Relaxed structures: I4/mmm Rb2CaH4(001) on I-42d SiO2(110)

5 cells of Rb2CaH4(001) on 4 of SiO2(110), with [2-10] along [1-11]; the film is strained by +3.5% and −2.0% in the plane and −0.1% along its normal. The learned potential PET-MAD placed the film on the substrate, for up to three pairs of terminations. DFT then relaxed up to 6 Å on each side of the interface, with the rest of the substrate held and the rest of the film rigid, and the same atoms of each slab alone.

The interface (15 Ca, 60 H, 88 O, 30 Rb and 44 Si atoms), relaxed in r2SCAN+rVV10:
237
Lattice="10.0499 0 0 -0.5495 10.0349 0 0 0 53.76" pbc="T T F"
O 0.726 2.079 7.396
O 5.751 2.079 7.396
O 0.452 7.096 7.396
O 5.477 7.096 7.396
Si 1.906 2.477 8.252
Si 6.931 2.477 8.252
Si 1.631 7.495 8.252
Si 6.656 7.495 8.252
O 2.495 3.944 8.531
O 7.52 3.944 8.531
O 2.22 8.961 8.531
O 7.245 8.961 8.531
O 2.734 1.488 9.218
O 7.759 1.488 9.218
O 2.459 6.505 9.218
O 7.484 6.505 9.218
Si 2.254 4.988 9.741
Si 7.279 4.988 9.741
Si 1.98 10.005 9.741
Si 7.005 10.005 9.741
O 0.75 4.742 10.273
O 5.775 4.742 10.273
O 0.476 9.76 10.273
O 5.501 9.76 10.273
O 3.265 4.736 10.969
O 8.29 4.736 10.969
O 2.99 9.754 10.969
O 8.015 9.754 10.969
Si 0.012 0 11.495
Si 5.037 0 11.495
Si -0.263 5.017 11.495
Si 4.762 5.017 11.495
O 0.188 1.528 11.983
O 5.213 1.528 11.983
O -0.087 6.546 11.983
O 4.938 6.546 11.983
O 0.05 4.034 12.734
O 5.075 4.034 12.734
O -0.225 9.051 12.734
O 4.8 9.051 12.734
Si -0.137 2.509 13.225
Si 4.888 2.509 13.225
Si -0.412 7.526 13.225
Si 4.613 7.526 13.225
O 3.375 2.238 13.716
O 8.4 2.238 13.716
O 3.1 7.255 13.716
O 8.125 7.255 13.716
O 0.863 2.238 14.461
O 5.888 2.238 14.461
O 0.588 7.255 14.461
O 5.613 7.255 14.461
Si 2.375 2.509 14.952
Si 7.4 2.509 14.952
Si 2.1 7.526 14.952
Si 7.125 7.526 14.952
O 2.563 4.034 15.443
O 7.588 4.034 15.443
O 2.288 9.051 15.443
O 7.313 9.051 15.443
O 2.7 1.525 16.189
O 7.725 1.525 16.189
O 2.425 6.543 16.189
O 7.45 6.543 16.189
Si 2.513 0 16.679
Si 7.537 0 16.679
Si 2.238 5.017 16.679
Si 7.263 5.017 16.679
O 0.725 4.747 17.17
O 5.75 4.747 17.17
O 0.45 9.764 17.17
O 5.475 9.764 17.17
O 3.238 4.747 17.916
O 8.263 4.747 17.916
O 2.963 9.764 17.916
O 7.988 9.764 17.916
Si 0 0 18.407
Si 5.025 0 18.407
Si -0.275 5.017 18.407
Si 4.75 5.017 18.407
O 0.188 1.525 18.898
O 5.213 1.525 18.898
O -0.087 6.543 18.898
O 4.938 6.543 18.898
O 0.05 4.034 19.643
O 5.075 4.034 19.643
O -0.225 9.051 19.643
O 4.8 9.051 19.643
Si -0.137 2.509 20.134
Si 4.888 2.509 20.134
Si -0.412 7.526 20.134
Si 4.613 7.526 20.134
O 3.371 2.148 20.547
O 8.377 2.294 20.566
O 8.155 7.174 20.673
O 3.117 7.36 20.733
O 0.86 2.311 21.371
O 5.902 2.328 21.38
O 0.6 7.238 21.37
O 5.625 7.207 21.358
Si 2.405 2.506 21.787
Si 7.431 2.585 21.84
Si 7.129 7.448 21.887
Si 2.078 7.488 21.973
O 2.814 4.008 22.221
O 7.315 8.997 22.308
O 7.708 4.064 22.427
O 2.104 8.941 22.678
O 2.629 1.504 23
O 7.836 1.539 22.991
O 2.465 6.425 23.135
O 7.348 6.511 23.198
Si 7.522 0.04 23.456
Si 2.686 4.883 23.577
Si 2.392 0.099 23.735
Si 7.675 5.007 23.756
O 5.388 9.938 23.816
O 5.051 2.337 24.324
O 0.943 0.099 24.419
O 1.463 4.293 24.409
O 4.009 4.795 24.515
O 9.041 5.044 24.604
Si 5.038 0.805 24.847
O 6.52 4.491 24.76
O 7.796 9.783 24.786
O 3.566 0.122 24.866
Si 5.114 3.742 25.168
H 9.462 8.06 25.269
Si 0.196 4.254 25.426
Rb 5.324 7.564 25.434
Si 9.281 9.523 25.432
H 9.813 2.829 25.461
H 5.59 0.672 26.207
O 4.954 3.464 26.71
O 9.875 0.045 26.9
O 0.536 4.778 26.88
H 2.697 8.281 27.101
Rb 2.149 1.512 27.195
H 7.004 6.54 27.174
Rb 7.776 3.814 27.401
Rb 3.482 5.658 27.493
Rb -0.173 7.392 27.703
Ca 9.198 0.495 29.112
H 7.126 1.678 29.128
H 0.005 2.531 29.105
Ca 5.027 2.666 29.143
H 4.03 0.728 29.207
H 2.896 3.58 29.222
Ca 0.806 4.546 29.287
Ca 2.769 8.666 29.336
H 5.863 4.66 29.42
Ca 6.78 6.675 29.387
H 4.725 7.561 29.408
H 0.704 9.642 29.445
H 8.817 5.52 29.478
H 1.801 6.568 29.467
H 7.876 8.547 29.489
Rb 2.072 1.592 31.464
Rb 7.992 3.599 31.464
Rb 3.862 5.606 31.464
Rb -0.268 7.613 31.464
Rb 5.652 9.62 31.464
H 9.162 0.588 31.587
H 5.032 2.595 31.587
H 0.902 4.602 31.587
H 6.822 6.609 31.587
H 2.692 8.616 31.587
H 2.072 1.592 34.339
H 7.992 3.599 34.339
H 3.862 5.606 34.339
H -0.268 7.613 34.339
H 5.652 9.62 34.339
Rb 9.162 0.588 34.462
Rb 5.032 2.595 34.462
Rb 0.902 4.602 34.462
Rb 6.822 6.609 34.462
Rb 2.692 8.616 34.462
H 4.137 0.588 36.639
Ca 2.072 1.592 36.639
H 7.097 1.592 36.639
H 0.007 2.595 36.639
H 2.967 3.599 36.639
Ca 7.992 3.599 36.639
H 5.927 4.602 36.639
Ca 3.862 5.606 36.639
H 8.887 5.606 36.639
H 1.797 6.609 36.639
Ca -0.268 7.613 36.639
H 4.757 7.613 36.639
H 7.717 8.616 36.639
H 0.627 9.62 36.639
Ca 5.652 9.62 36.639
Rb 9.162 0.588 38.816
Rb 5.032 2.595 38.816
Rb 0.902 4.602 38.816
Rb 6.822 6.609 38.816
Rb 2.692 8.616 38.816
H 2.072 1.592 38.939
H 7.992 3.599 38.939
H 3.862 5.606 38.939
H -0.268 7.613 38.939
H 5.652 9.62 38.939
H 9.162 0.588 41.69
H 5.032 2.595 41.69
H 0.902 4.602 41.69
H 6.822 6.609 41.69
H 2.692 8.616 41.69
Rb 2.072 1.592 41.814
Rb 7.992 3.599 41.814
Rb 3.862 5.606 41.814
Rb -0.268 7.613 41.814
Rb 5.652 9.62 41.814
H 4.137 0.593 43.956
Ca 9.164 0.591 43.987
H 7.099 1.593 43.975
H 0.007 2.599 43.956
Ca 5.034 2.598 43.987
H 2.969 3.599 43.975
Ca 0.904 4.605 43.987
H 5.927 4.606 43.956
H 8.889 5.606 43.975
H 1.798 6.614 43.956
Ca 6.824 6.612 43.987
H 4.76 7.614 43.975
Ca 2.694 8.619 43.987
H 7.718 8.62 43.956
H 0.63 9.62 43.975
Rb 2.065 1.593 46.168
Rb 7.985 3.6 46.168
Rb 3.855 5.607 46.168
Rb -0.274 7.614 46.168
Rb 5.646 9.621 46.168
H 9.157 0.597 46.273
H 5.027 2.604 46.273
H 0.897 4.611 46.273
H 6.817 6.618 46.273
H 2.687 8.625 46.273

The strained slab of I4/mmm Rb2CaH4(001) alone (15 Ca, 60 H and 30 Rb atoms), relaxed in r2SCAN+rVV10:
105
Lattice="10.0499 0 0 -0.5495 10.0349 0 0 0 33.6" pbc="T T F"
H 9.297 0.76 7.166
H 5.168 2.767 7.166
H 1.038 4.774 7.166
H 6.958 6.781 7.166
H 2.828 8.788 7.166
Rb 2.205 1.768 7.268
Rb 8.125 3.775 7.268
Rb 3.995 5.782 7.268
Rb -0.134 7.789 7.268
Rb 5.786 9.796 7.268
H 4.273 0.765 9.483
Ca 9.296 0.766 9.452
H 7.227 1.769 9.465
H 0.144 2.772 9.483
Ca 5.166 2.773 9.452
H 3.097 3.776 9.465
Ca 1.036 4.78 9.452
H 6.064 4.779 9.483
H 9.017 5.783 9.465
H 1.934 6.786 9.483
Ca 6.956 6.787 9.452
H 4.887 7.79 9.465
Ca 2.826 8.794 9.452
H 7.854 8.793 9.483
H 0.757 9.797 9.465
Rb 2.207 1.768 11.626
Rb 8.127 3.775 11.626
Rb 3.997 5.782 11.626
Rb -0.133 7.789 11.626
Rb 5.787 9.796 11.626
H 9.297 0.765 11.749
H 5.167 2.772 11.749
H 1.037 4.779 11.749
H 6.957 6.786 11.749
H 2.827 8.793 11.749
H 2.207 1.768 14.5
H 8.127 3.775 14.5
H 3.997 5.782 14.5
H -0.133 7.789 14.5
H 5.787 9.796 14.5
Rb 9.297 0.765 14.623
Rb 5.167 2.772 14.623
Rb 1.037 4.779 14.623
Rb 6.957 6.786 14.623
Rb 2.827 8.793 14.623
H 4.272 0.765 16.8
Ca 2.207 1.768 16.8
H 7.232 1.768 16.8
H 0.142 2.772 16.8
H 3.102 3.775 16.8
Ca 8.127 3.775 16.8
H 6.062 4.779 16.8
Ca 3.997 5.782 16.8
H 9.022 5.782 16.8
H 1.932 6.786 16.8
Ca -0.133 7.789 16.8
H 4.892 7.789 16.8
H 7.852 8.793 16.8
H 0.762 9.796 16.8
Ca 5.787 9.796 16.8
Rb 9.297 0.765 18.977
Rb 5.167 2.772 18.977
Rb 1.037 4.779 18.977
Rb 6.957 6.786 18.977
Rb 2.827 8.793 18.977
H 2.207 1.768 19.101
H 8.127 3.775 19.101
H 3.997 5.782 19.101
H -0.133 7.789 19.101
H 5.787 9.796 19.101
H 9.297 0.765 21.852
H 5.167 2.772 21.852
H 1.037 4.779 21.852
H 6.957 6.786 21.852
H 2.827 8.793 21.852
Rb 2.207 1.768 21.975
Rb 8.127 3.775 21.975
Rb 3.997 5.782 21.975
Rb -0.133 7.789 21.975
Rb 5.787 9.796 21.975
H 4.272 0.769 24.118
Ca 9.299 0.767 24.149
H 7.234 1.769 24.136
H 0.142 2.776 24.118
Ca 5.169 2.774 24.149
H 3.104 3.776 24.136
Ca 1.039 4.781 24.149
H 6.062 4.783 24.118
H 9.024 5.783 24.136
H 1.932 6.79 24.118
Ca 6.959 6.788 24.149
H 4.894 7.79 24.136
Ca 2.829 8.795 24.149
H 7.852 8.797 24.118
H 0.764 9.797 24.136
Rb 2.2 1.77 26.329
Rb 8.12 3.776 26.329
Rb 3.99 5.783 26.329
Rb -0.14 7.79 26.329
Rb 5.78 9.797 26.329
H 9.292 0.773 26.434
H 5.162 2.78 26.434
H 1.032 4.787 26.434
H 6.952 6.794 26.434
H 2.822 8.801 26.434
